Relaxed surfaces of DyGaO3 (R3m)

Miller indices refer to the conventional cell with roughly a = 3.5 Å, c = 17.5 Å. A slab's termination, or an adsorbate's site, needn't be the most stable one. Unless it was free, the lattice is the bulk crystal's, which may come from another functional.

A (01-15) slab (6 Dy, 6 Ga and 18 O atoms), relaxed in r2SCAN with the first 12 atoms held:
30
Lattice="3.4972 0 0 1.7486 7.7327 0 0 0 28.7058" pbc="T T F"
O 3.497 3.259 11.858
O 3.497 0.63 12.259
Ga 3.497 7.564 12.903
Dy 3.497 2.621 13.974
O 1.749 4.168 13.975
O 1.749 1.282 14.153
O 3.497 6.386 14.553
Ga 1.749 5.587 15.197
Dy 1.749 0.644 16.269
O 3.497 2.191 16.269
O 1.749 7.037 16.447
O 1.749 4.409 16.847
O 3.497 3.419 7.931
Ga 1.749 3.5 8.543
O 1.749 5.177 9.447
O 3.497 0.24 9.461
Dy 3.497 6.661 9.463
O 1.749 2.4 10.113
Ga 3.497 1.71 10.628
O 3.497 6.164 11.61
Dy 1.749 4.559 11.662
Ga 3.497 3.71 17.41
O 1.749 0.295 18.687
O 3.497 5.125 18.705
Dy 1.749 6.438 18.773
O 3.497 2.578 18.985
Ga 1.749 1.874 19.578
Dy 3.497 4.291 20.793
O 1.749 5.637 20.801
O 1.749 2.795 21.102

A (11-20) slab (6 Dy, 6 Ga and 18 O atoms), relaxed in r2SCAN:
30
Lattice="6.0573 0 0 2.0191 5.858 0 0 0 24.0829" pbc="T T F"
O 6.165 1.806 7.514
O 2.359 4.104 7.662
Dy 4.059 2.632 7.766
Ga 6.001 0.002 7.985
O 4.141 0.228 8.035
Dy 0.994 2.858 9.269
O 4.987 3.902 9.327
O 2.971 1.968 9.452
Ga 5.015 5.83 9.496
O 1.046 0.219 9.585
O 5.985 1.977 11.116
O 1.924 4.032 11.135
Ga 6.001 0.055 11.202
O 3.952 0.189 11.193
Dy 3.964 2.874 11.207
Ga 2.972 0.055 12.881
O 0.924 0.189 12.89
Dy 6.992 2.874 12.876
O 4.952 4.032 12.948
O 2.957 1.977 12.967
O 4.075 0.219 14.498
O 6 1.968 14.631
Ga 8.044 5.83 14.587
Dy 4.023 2.858 14.814
O 1.958 3.902 14.756
O 1.113 0.228 16.048
Ga 2.972 0.002 16.098
Dy 1.03 2.632 16.317
O 5.387 4.104 16.421
O 3.136 1.806 16.569

A (01-12) slab (5 Dy, 5 Ga and 15 O atoms), relaxed in r2SCAN with the first 8 atoms held:
25
Lattice="3.4972 0 0 0 6.1962 0 0 0 28.3115" pbc="T T F"
O 0 6.04 12.051
O 0 3.747 13.397
O 1.749 1.473 13.681
Dy 0 0.036 14.253
Ga 1.749 3.243 14.291
O 1.749 5.054 14.915
O 1.749 2.76 16.26
O 0 0.486 16.544
O 0 5.775 7.837
O 1.749 3.381 8.018
Dy 0 2.02 8.403
Ga 1.749 5.208 8.411
O 1.749 0.871 9.153
O 1.749 4.773 10.553
O 0 2.462 10.745
Dy 1.749 1 11.268
Ga 0 4.258 11.275
Dy 1.749 5.23 17.029
Ga 0 2.282 17.057
O 0 4.108 17.892
O 0 1.731 18.981
Ga 1.749 1.276 19.782
O 1.749 5.639 19.898
Dy 0 4.042 20.054
O 1.749 2.852 20.756

A (01-18) slab (6 Dy, 6 Ga and 18 O atoms), relaxed in r2SCAN with the first 10 atoms held:
30
Lattice="3.4972 0 0 0 9.9771 0 0 0 24.9366" pbc="T T F"
O 0 8.627 11.226
O 0 1.3 11.441
Dy 1.749 2.644 11.576
Ga 1.749 7.701 11.67
O 0 4.15 11.932
O 1.749 6.175 13.005
O 1.749 8.825 13.22
Dy 0 0.193 13.354
Ga 0 5.249 13.448
O 1.749 1.698 13.71
O 0 2.413 7.718
O 0 6.221 7.849
Dy 1.749 7.569 8.097
Ga 1.749 2.311 8.29
O 0 8.932 8.409
O 1.749 0.904 9.579
O 1.749 3.713 9.601
Dy 0 5.106 9.654
Ga 0 0.087 9.855
O 1.749 6.599 10.145
O 0 3.769 14.697
Ga 1.749 2.955 15.045
O 0 6.308 15.009
Dy 1.749 7.581 15.193
O 0 9.192 15.586
O 1.749 3.456 16.766
Dy 0 5.048 16.83
O 1.749 6.356 17.109
Ga 0 9.831 17.275
O 1.749 0.029 17.835

A (01-12) slab (15 Dy, 15 Ga and 45 O atoms), relaxed in r2SCAN with the first 33 atoms held:
75
Lattice="6.1962 0 0 0 10.4915 0 0 0 29.6566" pbc="T T F"
O 6.04 0 12.051
O 6.04 3.497 12.051
O 6.04 6.994 12.051
O 3.747 0 13.397
O 3.747 3.497 13.397
O 3.747 6.994 13.397
O 1.473 1.749 13.681
O 1.473 5.246 13.681
O 1.473 8.743 13.681
Dy 0.036 0 14.253
Ga 3.243 1.749 14.291
Dy 0.036 3.497 14.253
Ga 3.243 5.246 14.291
Dy 0.036 6.994 14.253
Ga 3.243 8.743 14.291
O 5.054 1.749 14.915
O 5.054 5.246 14.915
O 5.054 8.743 14.915
O 2.76 1.749 16.26
O 2.76 5.246 16.26
O 2.76 8.743 16.26
O 0.486 0 16.544
O 0.486 3.497 16.544
O 0.486 6.994 16.544
Dy 5.245 1.749 17.116
Dy 5.245 5.246 17.116
Dy 5.245 8.743 17.116
Ga 2.257 0 17.154
Ga 2.257 3.497 17.154
Ga 2.257 6.994 17.154
O 4.067 0 17.778
O 4.067 3.497 17.778
O 4.067 6.994 17.778
O 5.729 7.115 8.007
O 5.73 10.371 8.008
O 3.453 1.724 8.098
O 3.453 5.27 8.097
O 3.255 8.743 8.066
Dy 1.907 7.027 8.512
Dy 1.907 10.459 8.512
Dy 2.294 3.497 8.639
Ga 5.065 8.743 8.643
Ga 5.11 1.409 8.788
Ga 5.11 5.586 8.788
O 0.693 1.992 9.025
O 0.693 5.003 9.025
O 0.865 8.743 9.321
O 4.612 8.743 10.641
O 2.417 0.09 10.728
O 4.723 1.706 10.67
O 4.723 5.288 10.669
O 2.417 6.904 10.728
O 2.481 3.497 10.806
Dy 0.961 1.748 11.362
Dy 0.961 5.247 11.362
Dy 1.049 8.743 11.428
Ga 4.223 3.497 11.515
Ga 4.178 7.019 11.492
Ga 4.178 10.467 11.492
O 1.619 6.988 18.896
O 1.78 0.148 18.96
O 1.775 3.367 18.963
O 5.578 5.06 19.501
O 5.581 8.924 19.504
O 5.553 1.75 19.681
Ga 1.216 1.754 19.766
Dy 3.875 3.499 19.988
Dy 3.873 10.489 19.987
Ga 1.073 5.618 20.135
Dy 4.297 6.991 20.135
Ga 1.071 8.353 20.139
O 2.832 5.314 20.672
O 2.83 8.672 20.667
O 2.764 1.752 20.841
O 0.206 6.986 21.139
